Relaxed structures from a DFT study of an N vacancy near the interface of Si4O5N2 on Si(001)

They can include metastable forms and reference structures, such as a clean host or a free molecule. Learned potentials proposed many of the starting structures, and made any amorphous part.

A periodic cell (H12N43O108Si308, net moment 1 μB), relaxed in HSE06:
471
Lattice="11.5491 11.5491 0 -11.5491 11.5491 0 -0.5436 -0.5228 28.8671" pbc="T T T"
O -0.643 18.827 0.144
O -0.631 7.272 0.154
O 3.302 11.321 0.344
O -11.155 11.356 0.333
O 0.394 11.356 0.33
O -8.247 11.322 0.353
Si -1.247 11.415 0.528
Si 10.302 11.412 0.525
Si -2.245 3.824 0.563
O 5.159 6.035 0.619
Si -6.606 11.249 0.638
Si 4.944 11.248 0.626
Si -2.251 15.378 0.574
O 5.148 17.582 0.616
Si 2.193 3.574 0.677
Si -6.976 7.541 0.682
Si 4.58 7.543 0.678
Si 2.189 15.115 0.659
Si -6.369 14.847 0.836
Si 5.174 14.84 0.828
Si -2.067 7.444 0.996
Si 2.281 7.59 1.042
Si -2.079 18.995 0.988
Si 2.275 19.14 1.046
Si -9.703 11.357 1.146
Si 1.848 11.355 1.14
Si -1.976 13.339 1.834
Si 9.572 13.337 1.83
O -5.991 8.077 1.862
O 5.563 8.082 1.858
Si -1.982 9.572 1.977
Si 9.563 9.57 1.975
Si 1.8 17.076 2.045
Si 1.803 5.533 2.054
Si -6.062 13.015 2.14
Si 5.486 13.011 2.134
Si -6.075 16.793 2.058
Si 5.469 16.787 2.052
Si -2.156 5.511 2.22
Si 1.849 13.384 2.245
Si -2.164 17.069 2.225
Si -6.008 9.668 2.304
Si 5.541 9.672 2.299
Si -9.701 13.384 2.252
Si 1.825 9.429 2.399
Si 1.823 20.978 2.405
Si -3.96 13.28 3.269
Si 7.587 13.274 3.267
Si -0.185 1.866 3.429
Si -4.145 5.605 3.417
Si -0.142 5.567 3.443
Si -3.921 9.656 3.398
Si 7.626 9.656 3.398
Si -0.181 13.414 3.429
Si -0.143 17.116 3.438
Si -4.146 17.161 3.427
Si 3.659 5.572 3.529
Si -0.2 9.459 3.534
Si 3.655 17.117 3.523
Si -0.204 21.008 3.534
Si -7.84 13.281 3.646
Si 3.709 13.279 3.641
Si -7.85 9.576 3.757
Si 3.699 9.576 3.754
Si -4.034 7.613 4.708
Si 7.509 7.618 4.717
Si -4.038 15.208 4.742
Si 7.51 15.204 4.738
Si -0.181 7.505 4.831
Si -3.949 11.495 4.82
Si -0.167 11.453 4.801
Si 7.593 11.489 4.824
Si 11.374 11.455 4.798
Si -0.18 19.054 4.83
Si -0.158 3.712 4.873
Si 3.711 7.526 4.892
Si -7.834 15.244 4.931
Si 3.712 15.242 4.926
Si -0.16 15.262 4.87
Si 3.712 19.073 4.888
Si -7.893 11.458 5.069
Si 3.655 11.457 5.066
Si -2.13 7.546 6.148
Si -2.131 19.092 6.147
Si -2.124 3.712 6.168
Si 1.763 3.697 6.249
Si 1.75 7.546 6.204
Si -5.889 7.571 6.19
Si 5.653 7.571 6.201
Si -5.867 11.449 6.223
Si 5.673 11.433 6.231
Si -2.057 11.458 6.199
Si 9.486 11.453 6.201
Si -5.886 15.24 6.224
Si 1.758 15.244 6.244
Si 5.661 15.232 6.219
Si -2.123 15.261 6.171
Si 1.753 19.099 6.203
Si -9.87 11.446 6.268
Si 1.687 11.44 6.275
Si -2.113 5.642 7.545
Si -5.896 9.508 7.548
Si -2.084 9.498 7.519
Si 9.457 9.489 7.52
Si -2.117 17.189 7.548
Si -2.08 1.806 7.573
Si 1.745 1.795 7.622
Si -5.879 5.639 7.552
Si 1.765 5.641 7.593
Si 1.738 9.481 7.564
Si 5.633 9.495 7.573
Si -5.895 13.338 7.599
Si 1.737 13.345 7.621
Si 5.645 13.327 7.594
Si -2.077 13.357 7.579
Si -5.884 17.192 7.565
Si 1.763 17.19 7.585
Si 1.732 21.04 7.557
Si -0.179 5.651 8.931
Si 3.72 5.652 8.932
Si -7.853 9.545 8.867
Si -3.984 9.518 8.922
Si -0.172 9.51 8.915
Si 3.677 9.502 8.913
Si 7.555 9.5 8.927
Si -7.839 13.333 8.921
Si 3.699 13.317 8.915
Si 7.553 13.325 8.944
Si -0.18 17.197 8.927
Si 3.723 17.2 8.911
Si -0.181 21.046 8.916
Si -0.169 1.798 8.956
Si -3.996 5.649 8.951
Si -3.988 13.331 8.955
Si -0.17 13.35 8.969
Si -3.998 17.194 8.96
Si -7.84 7.636 10.217
Si -0.152 -0.139 10.307
Si -4.005 3.7 10.274
Si -0.155 3.713 10.292
Si -3.988 7.604 10.279
Si -0.153 7.61 10.274
Si 3.704 7.593 10.304
Si 7.551 7.589 10.301
Si -7.829 11.432 10.296
Si -3.992 11.421 10.339
Si -0.157 11.415 10.327
Si 3.666 11.413 10.299
Si 7.543 11.409 10.321
Si -7.839 15.249 10.272
Si 3.716 15.239 10.251
Si -4.003 15.252 10.291
Si -0.154 15.271 10.3
Si -0.169 19.142 10.285
Si -2.09 3.665 11.613
Si 1.79 3.689 11.632
Si -2.061 7.636 11.632
Si -5.937 7.688 11.598
Si -5.925 15.247 11.643
Si -2.086 15.222 11.631
Si 1.805 15.238 11.62
Si 5.624 15.249 11.626
Si 1.799 19.169 11.59
Si 1.761 7.592 11.661
Si 5.639 7.631 11.679
Si -9.745 11.431 11.657
Si -5.928 11.448 11.707
Si -2.065 11.425 11.708
Si 1.768 11.43 11.713
Si 5.579 11.409 11.656
Si 9.478 11.414 11.677
Si -2.086 19.155 11.665
Si -2.031 5.638 12.831
Si -5.966 5.719 12.83
Si 5.61 5.641 12.943
Si -2.039 17.157 12.906
Si 1.867 17.209 12.869
Si -2.085 1.781 13.049
Si 1.773 5.619 12.956
Si -9.703 9.512 13.018
Si 5.588 13.323 13.017
Si 1.774 1.79 13.052
Si -5.899 9.547 13.102
Si -2.09 9.519 13.09
Si 1.804 9.499 13.085
Si 5.622 9.546 13.103
Si 9.464 9.52 13.073
Si -5.919 13.377 13.088
Si -2.073 13.354 13.075
Si 1.744 13.371 13.092
Si -3.993 5.788 14.023
Si -0.063 17.125 14.145
Si -0.187 5.478 14.249
Si -3.969 17.27 14.191
Si 3.698 5.684 14.31
Si 3.747 17.255 14.286
Si -0.093 21.062 14.336
Si -0.161 1.752 14.428
Si -0.145 9.477 14.416
Si 7.506 13.281 14.381
Si -7.857 13.384 14.443
Si 3.694 13.388 14.431
Si -7.818 9.475 14.483
Si 3.717 9.48 14.517
Si -3.986 9.645 14.527
Si 7.551 9.664 14.49
Si -3.98 13.344 14.462
Si -0.193 13.381 14.501
Si -4.175 3.873 15.264
Si -0.003 19.03 15.443
Si -0.102 7.401 15.534
Si -3.986 7.555 15.564
Si 7.551 7.6 15.561
Si 3.617 3.828 15.744
Si 3.676 15.389 15.723
Si -0.242 3.648 15.826
Si -7.76 7.506 15.844
Si -11.734 11.36 15.784
Si -7.853 11.442 15.784
Si -0.216 11.393 15.821
Si 3.723 11.47 15.802
Si -0.111 15.421 15.778
Si 3.747 7.491 15.86
Si -3.975 11.54 16.091
Si 7.611 11.53 16.054
Si -3.95 15.079 16.064
Si -1.97 18.703 16.589
Si -2.461 3.87 16.746
Si -2.07 16.322 16.729
Si -2.046 7.093 16.767
Si -5.952 16.034 16.845
Si 5.675 16.012 16.769
Si -5.729 6.811 16.922
Si 5.801 6.828 16.92
Si 1.706 6.879 16.928
Si 1.751 18.467 16.891
Si -9.817 11.732 17.024
Si 1.737 11.766 17.009
H -9.807 13.23 17.049
H 1.755 13.265 17.026
Si 1.714 4.368 17.082
Si 1.816 15.987 17.05
Si -6.078 11.468 17.324
Si 5.561 11.515 17.296
N -2.253 5.441 17.407
Si 9.666 11.418 17.448
O -3.893 13.967 17.382
Si -1.931 11.542 17.477
O -3.237 2.766 17.764
O 1.386 7.832 18.232
O -6.297 10.078 18.222
O 5.338 10.113 18.181
O 1.372 19.377 18.207
O 9.558 10.051 18.328
O 6.055 15.499 18.316
N -1.866 18.975 18.32
N -1.794 7.648 18.407
N -6.18 12.84 18.445
N 5.64 12.897 18.41
O -5.727 15.497 18.43
O -5.25 6.984 18.484
O 6.281 6.958 18.482
O -2.06 10.251 18.457
O -1.425 12.735 18.525
O 2.006 15.29 18.533
O -1.397 0.998 18.558
O 1.933 3.673 18.563
Si -4.967 14.063 18.575
Si 6.905 14.143 18.585
Si -1.895 17.331 18.846
Si -1.862 6.024 18.944
Si 1.831 11.498 19.338
Si -2.148 20.337 19.334
Si -2.171 8.954 19.413
Si -9.775 11.438 19.362
O -0.43 16.935 19.441
O -0.436 5.459 19.459
Si 4.42 9.936 19.534
O -8.164 8.594 19.612
O 3.409 8.665 19.572
Si -7.184 9.886 19.593
N 3.548 11.441 19.592
Si 1.803 8.369 19.69
N -8.093 11.353 19.712
Si 1.776 19.875 19.682
Si 4.528 12.864 19.771
N 0.968 1.431 19.939
Si -4.414 7.072 19.871
Si -7.163 12.792 19.851
N 1.015 13.047 19.897
Si -4.408 18.571 19.855
Si -0.749 1.228 20.047
Si 1.838 2.998 20.042
N 7.814 8.623 19.96
N -3.758 8.675 20.004
N -10.419 9.929 20.023
N 1.181 9.99 20.038
Si -0.718 12.889 20.001
O -4.235 13.794 19.985
Si 1.912 14.588 19.999
N -3.075 5.934 20.121
O 7.392 13.847 20.089
N -3.09 17.404 20.079
N -8.175 14.018 20.623
N 3.464 14.054 20.552
O 1.344 7.095 20.679
O -1.185 9.038 20.75
O 1.322 18.608 20.66
O -1.174 20.457 20.682
Si 0.42 5.702 20.818
O -6.163 9.665 20.821
O 5.432 9.687 20.766
O -4.052 11.235 20.803
O 7.554 11.229 20.776
Si 0.412 17.215 20.796
O -1.444 2.41 20.913
H -5.418 6.846 20.913
H 6.141 6.817 20.906
O 10.551 11.441 20.913
O -0.945 11.548 20.863
O -1.43 14.042 20.898
O 1.261 4.272 20.973
Si 7.036 9.713 21.017
O 1.31 15.821 20.96
Si -4.561 9.727 21.07
Si -0.109 10.204 21.16
Si -4.57 12.728 21.184
Si 7.029 12.71 21.209
Si -0.142 21.649 21.159
N 5.35 12.691 21.316
N -6.248 12.699 21.353
Si -2.555 5.639 21.727
Si -2.557 17.169 21.695
N -0.824 5.88 22.029
N -0.826 17.397 22.011
H 2.886 12.05 22.07
Si -7.723 13.142 22.123
Si 3.864 13.14 22.052
O -2.926 4.137 22.193
H -8.668 12.026 22.158
O -2.944 15.692 22.221
Si -2.334 2.642 22.269
Si -2.335 14.205 22.254
O -3.619 13.22 22.389
O 7.948 13.186 22.449
O -3.471 18.226 22.517
O -3.489 6.666 22.562
O -4.25 9.248 22.598
O 7.324 9.239 22.552
O -11.027 10.297 22.645
O 0.524 10.384 22.654
Si -4.347 7.8 23.318
Si 7.217 7.799 23.287
O -5.934 7.424 23.375
O 5.627 7.431 23.355
O -1.437 2.438 23.587
O 3.946 13.574 23.623
O -1.445 13.947 23.567
H 1.228 4.724 23.718
Si -0.613 6.161 23.718
O -7.638 13.59 23.685
H 1.279 16.328 23.698
Si -0.618 17.701 23.699
O -0.771 7.74 24.085
Si -10.566 10.854 24.132
Si 0.994 10.886 24.15
O -0.781 19.286 24.056
N 0.834 5.45 24.299
O -8.335 8.078 24.349
O 3.222 8.08 24.332
H -4.492 15.92 24.334
N 0.829 17.003 24.3
H -4.487 4.37 24.352
O -1.928 5.533 24.448
O -9.074 11.473 24.388
O 2.495 11.49 24.359
O -1.928 17.079 24.442
O 0.009 0.517 24.554
O 0.03 12.086 24.621
Si -6.855 7.507 24.702
Si 4.703 7.507 24.682
Si -1.073 1.642 24.941
N -3.743 7.743 24.921
Si -7.999 12.569 24.942
Si 3.577 12.584 24.901
Si -1.088 13.195 24.946
N -3.736 19.29 24.896
N 0.874 9.474 25.109
N 0.862 21.01 25.116
N -4.449 4.948 25.178
N -4.454 16.492 25.165
Si -3.181 6.088 25.315
Si -3.184 17.631 25.303
Si -0.66 20.283 25.335
O -6.948 6.025 25.388
O 4.602 6.024 25.367
Si -0.647 8.747 25.355
O -6.665 11.794 25.432
O 4.9 11.804 25.414
Si 2.188 8.485 25.535
O -1.772 9.895 25.474
O 9.772 9.891 25.459
Si -9.37 8.483 25.551
O -2.35 12.449 25.631
O 9.217 12.451 25.638
N -6.191 8.616 25.837
N 5.365 8.613 25.822
O -0.505 2.734 25.979
Si 1.334 5.531 25.95
Si -4.51 8.826 26.043
Si 7.047 8.825 26.021
N -4.292 10.547 26.045
N 7.262 10.548 26.032
O -0.559 14.31 25.977
Si 1.328 17.082 25.952
O 3.043 13.503 26.12
Si -5.818 5.144 26.18
O 1.799 7.057 26.199
O -8.524 13.482 26.169
Si -5.824 16.689 26.166
O 1.798 18.604 26.216
Si -2.662 10.999 26.277
Si 8.893 10.998 26.27
O 2.462 4.452 26.378
O 2.46 16.005 26.376
O -0.649 7.899 26.725
O -8.613 9.355 26.669
O 2.946 9.35 26.657
Si -5.642 11.459 26.664
Si 5.913 11.461 26.651
O -0.666 19.436 26.703
N -6.464 15.223 26.802
N 5.09 15.225 26.804
N -2.681 6.164 26.935
N -2.691 17.702 26.925
N -0.011 5.233 26.992
Si -8.157 14.835 27.022
Si 3.396 14.837 27.007
N -0.014 16.783 26.994
Si -7.117 9.095 27.189
Si 4.442 9.091 27.177
Si -0.402 3.592 27.34
O -5.099 12.843 27.307
O 6.456 12.843 27.302
Si -0.413 15.147 27.344
O -5.25 6.025 27.431
Si -1.09 6.498 27.418
O -5.258 17.573 27.416
Si -1.101 18.042 27.41
O 7.449 8.371 27.533
O -4.106 8.375 27.555
Si -3.918 6.795 27.946
N -6.471 10.533 27.893
N 5.082 10.533 27.88
O -2.337 11.001 27.869
O 9.216 10.989 27.863
Si -5.49 14.298 27.938
Si 6.06 14.295 27.937
Si -3.926 18.34 27.933
O 0.7 2.848 28.243
O 4.373 7.895 28.244
O 0.698 14.384 28.221
O -1.697 3.557 28.271
O -7.185 7.896 28.25
O -1.685 15.13 28.306
O -4.14 3.416 28.518
O -4.134 14.964 28.509
H 1.218 7.292 28.551
H 1.21 18.85 28.557
N 3.175 14.545 28.724
N -8.371 14.558 28.741

A periodic cell (H12N43O108Si308, charge -1), relaxed in HSE06:
471
Lattice="11.5491 11.5491 0 -11.5491 11.5491 0 -0.5436 -0.5228 28.8671" pbc="T T T"
O -0.643 18.828 0.149
O -0.632 7.274 0.152
O 3.3 11.322 0.344
O -11.156 11.357 0.332
O 0.392 11.358 0.33
O -8.248 11.323 0.351
Si -1.249 11.416 0.529
Si 10.3 11.415 0.527
Si -2.246 3.825 0.564
O 5.154 6.036 0.618
Si 4.942 11.249 0.629
Si -6.607 11.25 0.638
Si -2.251 15.379 0.575
O 5.146 17.583 0.617
Si 2.193 3.574 0.674
Si -6.977 7.543 0.683
Si 4.577 7.544 0.678
Si 2.19 15.115 0.659
Si -6.369 14.848 0.834
Si 5.174 14.841 0.831
Si -2.068 7.445 0.996
Si 2.279 7.591 1.044
Si -2.08 18.996 0.992
Si 2.274 19.141 1.049
Si -9.704 11.358 1.145
Si 1.845 11.357 1.141
Si -1.979 13.34 1.835
Si 9.57 13.338 1.831
O -5.989 8.08 1.859
O 5.562 8.083 1.856
Si -1.984 9.573 1.978
Si 9.561 9.572 1.977
Si 1.798 17.077 2.046
Si 1.802 5.533 2.053
Si -6.063 13.016 2.139
Si 5.485 13.012 2.136
Si -6.078 16.794 2.058
Si 5.467 16.789 2.054
Si -2.158 5.513 2.221
Si 1.846 13.385 2.245
Si -2.166 17.069 2.227
Si -6.009 9.67 2.304
Si 5.539 9.672 2.3
Si -9.702 13.386 2.25
Si 1.822 9.43 2.4
Si 1.822 20.98 2.405
Si -3.962 13.281 3.27
Si 7.585 13.276 3.269
Si -0.186 1.868 3.428
Si -4.147 5.606 3.419
Si -0.144 5.567 3.443
Si -3.923 9.657 3.4
Si 7.623 9.657 3.4
Si -0.184 13.416 3.429
Si -0.145 17.117 3.44
Si -4.149 17.161 3.428
Si 3.656 5.572 3.529
Si -0.203 9.461 3.535
Si 3.653 17.118 3.525
Si -0.206 21.009 3.534
Si -7.842 13.283 3.646
Si 3.706 13.281 3.642
Si -7.851 9.577 3.758
Si 3.696 9.576 3.755
Si -4.037 7.615 4.711
Si 7.506 7.618 4.718
Si -4.042 15.209 4.745
Si 7.507 15.205 4.74
Si -0.184 7.506 4.831
Si -3.952 11.496 4.822
Si -0.172 11.456 4.8
Si 7.591 11.49 4.825
Si 11.372 11.457 4.797
Si -0.184 19.055 4.831
Si -0.161 3.713 4.874
Si 3.708 7.526 4.893
Si -7.837 15.244 4.932
Si 3.709 15.242 4.928
Si -0.164 15.263 4.872
Si 3.709 19.074 4.89
Si -7.895 11.46 5.069
Si 3.652 11.458 5.066
Si -2.133 7.548 6.15
Si -2.134 19.092 6.149
Si -2.126 3.712 6.169
Si 1.759 3.697 6.25
Si 1.746 7.547 6.205
Si -5.892 7.572 6.193
Si 5.65 7.572 6.202
Si 5.67 11.434 6.231
Si -5.871 11.45 6.226
Si -2.061 11.461 6.202
Si 9.484 11.454 6.201
Si -5.89 15.241 6.227
Si 1.755 15.244 6.246
Si 5.657 15.233 6.221
Si -2.126 15.262 6.173
Si 1.75 19.099 6.204
Si -9.872 11.447 6.266
Si 1.681 11.444 6.273
Si -2.116 5.642 7.547
Si -2.089 9.5 7.521
Si 9.454 9.491 7.52
Si -2.084 1.807 7.575
Si 1.741 1.794 7.622
Si -5.883 5.64 7.554
Si 1.761 5.642 7.593
Si -5.9 9.509 7.552
Si 1.73 9.486 7.561
Si 5.628 9.498 7.573
Si -5.898 13.339 7.603
Si 1.732 13.345 7.623
Si 5.641 13.328 7.596
Si -2.082 13.359 7.583
Si -5.887 17.193 7.569
Si -2.121 17.19 7.552
Si 1.758 17.19 7.587
Si 1.728 21.042 7.557
Si -0.182 5.651 8.932
Si 3.713 5.654 8.932
Si -7.859 9.545 8.87
Si -3.989 9.522 8.926
Si -0.177 9.513 8.917
Si 3.667 9.507 8.908
Si 7.552 9.499 8.925
Si -7.845 13.334 8.921
Si 3.695 13.317 8.919
Si 7.55 13.324 8.947
Si -0.183 17.197 8.93
Si 3.718 17.2 8.914
Si -0.183 21.045 8.915
Si -0.173 1.796 8.958
Si -4 5.65 8.953
Si -3.992 13.337 8.961
Si -0.175 13.352 8.972
Si -4.002 17.196 8.965
Si -7.847 7.635 10.222
Si -0.157 -0.142 10.31
Si -4.009 3.7 10.275
Si -0.158 3.712 10.294
Si -3.992 7.606 10.281
Si -0.157 7.61 10.275
Si 3.697 7.601 10.295
Si 7.547 7.595 10.302
Si -7.833 11.431 10.298
Si -3.996 11.425 10.344
Si -0.164 11.417 10.331
Si 3.662 11.412 10.302
Si 7.539 11.407 10.322
Si -7.841 15.249 10.271
Si 3.709 15.239 10.255
Si -4.006 15.255 10.301
Si -0.164 15.271 10.305
Si -0.177 19.144 10.285
Si -2.094 3.662 11.614
Si 1.788 3.692 11.633
Si -2.066 7.638 11.633
Si -5.941 7.689 11.6
Si -2.089 15.241 11.644
Si 1.797 15.24 11.623
Si 5.619 15.247 11.627
Si -5.935 15.263 11.647
Si 1.79 19.165 11.593
Si 1.759 7.592 11.659
Si 5.623 7.629 11.665
Si -9.749 11.43 11.66
Si -2.071 11.435 11.717
Si 1.763 11.432 11.716
Si 5.577 11.403 11.659
Si 9.473 11.406 11.681
Si -5.933 11.454 11.71
Si -2.086 19.143 11.666
Si -2.036 5.636 12.829
Si -5.975 5.717 12.83
Si 5.635 5.665 12.935
Si -2.099 17.174 12.928
Si 1.841 17.208 12.88
Si -2.089 1.775 13.049
Si 1.778 5.621 12.959
Si -9.709 9.509 13.02
Si 5.584 13.318 13.017
Si 1.775 1.791 13.053
Si -5.899 9.549 13.104
Si -2.096 9.522 13.091
Si 1.801 9.499 13.085
Si 5.623 9.535 13.101
Si 9.458 9.507 13.072
Si -5.917 13.385 13.087
Si -2.093 13.365 13.085
Si 1.734 13.372 13.095
Si -4 5.776 14.02
Si -0.101 17.122 14.145
Si -0.188 5.479 14.244
Si 3.716 5.684 14.295
Si -4.004 17.063 14.269
Si 3.734 17.253 14.284
Si -0.099 21.053 14.337
Si -0.163 1.75 14.426
Si -0.149 9.48 14.415
Si 7.503 13.262 14.383
Si -7.855 13.392 14.443
Si 3.689 13.386 14.429
Si -7.821 9.474 14.481
Si 3.717 9.471 14.515
Si -3.988 9.643 14.534
Si 7.549 9.6 14.5
Si -3.995 13.358 14.486
Si -0.204 13.391 14.505
Si -4.178 3.858 15.262
Si -0.103 7.402 15.531
Si -0.016 19.023 15.45
Si -4.003 19.051 15.522
Si -3.989 7.547 15.556
Si 3.622 3.838 15.745
Si 3.673 15.387 15.723
Si -0.244 3.648 15.823
Si -7.765 7.504 15.843
Si -11.733 11.356 15.779
Si -7.849 11.443 15.778
Si -0.221 11.399 15.819
Si 3.722 11.464 15.797
Si -0.126 15.427 15.792
Si 3.757 7.481 15.858
Si 7.611 11.495 16.046
Si -3.985 15.196 15.961
Si -3.976 11.551 16.087
Si -1.981 18.67 16.59
Si -2.461 3.867 16.741
Si -2.048 7.091 16.759
Si 5.673 16.006 16.763
Si -2.078 16.296 16.784
Si -5.731 6.806 16.915
Si 5.804 6.812 16.932
Si 1.711 6.879 16.919
Si -5.961 16.024 16.881
Si 1.745 18.464 16.891
Si -9.814 11.73 17.017
Si 1.737 11.766 17.004
H -9.808 13.228 17.046
H 1.76 13.265 17.027
Si 1.811 15.985 17.047
Si 1.714 4.369 17.071
Si -6.07 11.464 17.315
Si 5.563 11.506 17.291
O -3.896 13.984 17.326
N -2.255 5.439 17.403
Si 9.668 11.412 17.444
Si -1.939 11.55 17.474
O -3.235 2.764 17.764
O 1.39 7.832 18.228
O -6.293 10.072 18.216
O 5.336 10.109 18.182
O 1.379 19.367 18.218
O 9.57 10.054 18.336
O 6.053 15.494 18.312
N -1.864 18.972 18.322
N -1.797 7.648 18.402
N -6.166 12.832 18.433
N 5.645 12.89 18.408
O -5.25 6.979 18.479
O 6.275 6.971 18.499
O -2.061 10.256 18.456
O -1.419 12.735 18.525
Si -4.936 14.055 18.534
O 2.01 15.295 18.536
O -5.742 15.473 18.46
O -1.396 0.998 18.554
O 1.928 3.676 18.557
Si 6.906 14.14 18.58
Si -1.863 6.025 18.938
Si -1.875 17.326 18.855
Si 1.833 11.5 19.333
Si -2.14 20.332 19.33
Si -2.172 8.957 19.405
Si -9.767 11.44 19.356
O -0.439 5.459 19.458
Si 4.422 9.934 19.535
O -0.406 16.954 19.459
O -8.156 8.598 19.614
O 3.409 8.664 19.58
Si -7.179 9.892 19.587
N 3.55 11.439 19.595
Si 1.804 8.369 19.685
N -8.086 11.36 19.705
Si 1.786 19.875 19.687
Si -7.15 12.801 19.832
Si 4.532 12.86 19.767
N 0.971 1.432 19.934
Si -4.414 7.072 19.864
N 1.021 13.05 19.898
Si -4.397 18.573 19.858
Si -0.745 1.226 20.039
Si 1.841 2.999 20.034
N 7.824 8.626 19.965
N -3.757 8.673 20.002
N -10.409 9.931 20.025
N 1.182 9.992 20.035
Si -0.713 12.894 19.998
O -4.205 13.771 19.952
Si 1.918 14.592 19.999
N -3.075 5.934 20.118
O 7.392 13.848 20.087
N -3.076 17.412 20.091
N -8.172 14.018 20.614
N 3.47 14.054 20.55
O 1.342 7.096 20.677
O -1.186 9.042 20.746
O 1.342 18.617 20.682
O -1.164 20.455 20.683
Si 0.421 5.702 20.813
O -6.16 9.672 20.82
O 5.436 9.688 20.767
O -4.039 11.229 20.808
O 7.559 11.23 20.779
Si 0.43 17.223 20.811
O -1.442 2.408 20.909
H -5.416 6.847 20.91
H 6.164 6.821 20.921
O 10.557 11.442 20.912
O -0.94 11.554 20.866
O -1.416 14.05 20.899
O 1.262 4.273 20.97
Si 7.042 9.713 21.016
O 1.327 15.825 20.972
Si -4.559 9.726 21.067
Si -0.109 10.207 21.154
Si -4.556 12.731 21.161
Si 7.031 12.71 21.206
Si -0.136 21.649 21.154
N -6.235 12.711 21.336
N 5.353 12.688 21.316
Si -2.554 5.637 21.721
Si -2.545 17.174 21.7
N -0.824 5.879 22.026
Si 3.867 13.14 22.048
N -0.813 17.4 22.023
H 2.887 12.052 22.071
Si -7.71 13.141 22.108
O -2.922 4.136 22.192
H -8.646 12.018 22.151
Si -2.328 14.208 22.248
O -2.931 15.698 22.23
Si -2.332 2.64 22.263
O -3.614 13.226 22.375
O 7.949 13.187 22.448
O -3.456 18.225 22.537
O -3.488 6.66 22.565
O -4.25 9.242 22.596
O 7.327 9.241 22.555
O -11.028 10.298 22.646
O 0.523 10.384 22.652
Si -4.347 7.796 23.314
Si 7.224 7.801 23.289
O -5.934 7.419 23.375
O 5.633 7.431 23.359
O -1.435 2.435 23.583
O 3.948 13.574 23.621
O -1.443 13.944 23.566
H 1.242 4.74 23.709
Si -0.614 6.16 23.714
O -7.629 13.588 23.674
H 1.294 16.342 23.701
Si -0.612 17.703 23.708
O -0.773 7.739 24.083
Si -10.565 10.855 24.13
Si 0.993 10.886 24.146
O -0.779 19.288 24.065
N 0.834 5.452 24.298
O 3.225 8.079 24.333
H -4.486 15.925 24.336
N 0.836 17.007 24.308
H -4.486 4.371 24.351
O -8.335 8.076 24.352
O -9.073 11.476 24.383
O 2.495 11.491 24.359
O -1.925 5.531 24.451
O -1.917 17.079 24.458
O 0.011 0.517 24.559
O 0.031 12.085 24.625
Si -6.854 7.505 24.702
Si 4.707 7.508 24.683
Si -1.074 1.643 24.938
N -3.743 7.742 24.919
Si -7.995 12.572 24.931
Si 3.577 12.586 24.898
Si -1.088 13.195 24.945
N -3.734 19.293 24.902
N 0.874 9.473 25.106
N 0.864 21.014 25.119
N -4.448 4.946 25.179
N -4.449 16.495 25.168
Si -3.18 6.088 25.313
Si -3.18 17.636 25.306
Si -0.658 20.286 25.341
O -6.947 6.024 25.39
O 4.605 6.026 25.369
Si -0.647 8.747 25.352
O -6.664 11.793 25.43
O 4.899 11.805 25.416
Si 2.189 8.485 25.533
O -1.771 9.895 25.474
O 9.773 9.893 25.464
Si -9.369 8.485 25.553
O -2.349 12.449 25.632
O 9.216 12.452 25.636
N -6.19 8.615 25.836
N 5.365 8.615 25.824
Si 1.334 5.532 25.948
O -0.51 2.736 25.978
Si -4.509 8.826 26.04
Si 7.047 8.827 26.025
N -4.292 10.547 26.043
N 7.262 10.55 26.035
O -0.561 14.311 25.977
Si 1.331 17.085 25.959
O 3.043 13.506 26.117
Si -5.817 5.143 26.181
O 1.801 7.057 26.198
O -8.52 13.487 26.158
Si -5.82 16.691 26.167
O 1.801 18.608 26.224
Si -2.661 10.999 26.276
Si 8.893 11 26.271
O 2.463 4.454 26.377
O 2.463 16.009 26.384
O -0.648 7.899 26.723
O -8.611 9.36 26.668
O 2.945 9.352 26.655
Si -5.642 11.459 26.661
Si 5.912 11.461 26.653
O -0.663 19.44 26.711
N -6.461 15.225 26.801
N 5.091 15.225 26.805
N -2.681 6.165 26.934
N -2.69 17.707 26.931
N -0.01 5.233 26.991
Si -8.155 14.836 27.018
Si 3.397 14.837 27.009
N -0.013 16.786 26.998
Si -7.115 9.096 27.188
Si 4.441 9.092 27.177
Si -0.403 3.593 27.339
O -5.1 12.843 27.305
O 6.455 12.843 27.304
Si -0.412 15.148 27.344
O -5.248 6.024 27.431
Si -1.09 6.498 27.417
O -5.257 17.574 27.419
Si -1.1 18.045 27.415
O 7.446 8.374 27.538
O -4.105 8.376 27.552
Si -3.917 6.796 27.945
N -6.469 10.533 27.892
N 5.08 10.534 27.881
O -2.338 11 27.868
O 9.215 10.995 27.864
Si -5.489 14.299 27.937
Si 6.06 14.295 27.939
Si -3.926 18.344 27.937
O 0.7 2.847 28.239
O -7.186 7.895 28.248
O 4.369 7.895 28.242
O 0.701 14.386 28.219
O -1.696 3.56 28.273
O -1.683 15.131 28.308
O -4.139 3.417 28.516
O -4.132 14.963 28.506
H 1.218 7.293 28.551
H 1.21 18.851 28.559
N 3.177 14.543 28.725
N -8.371 14.556 28.736
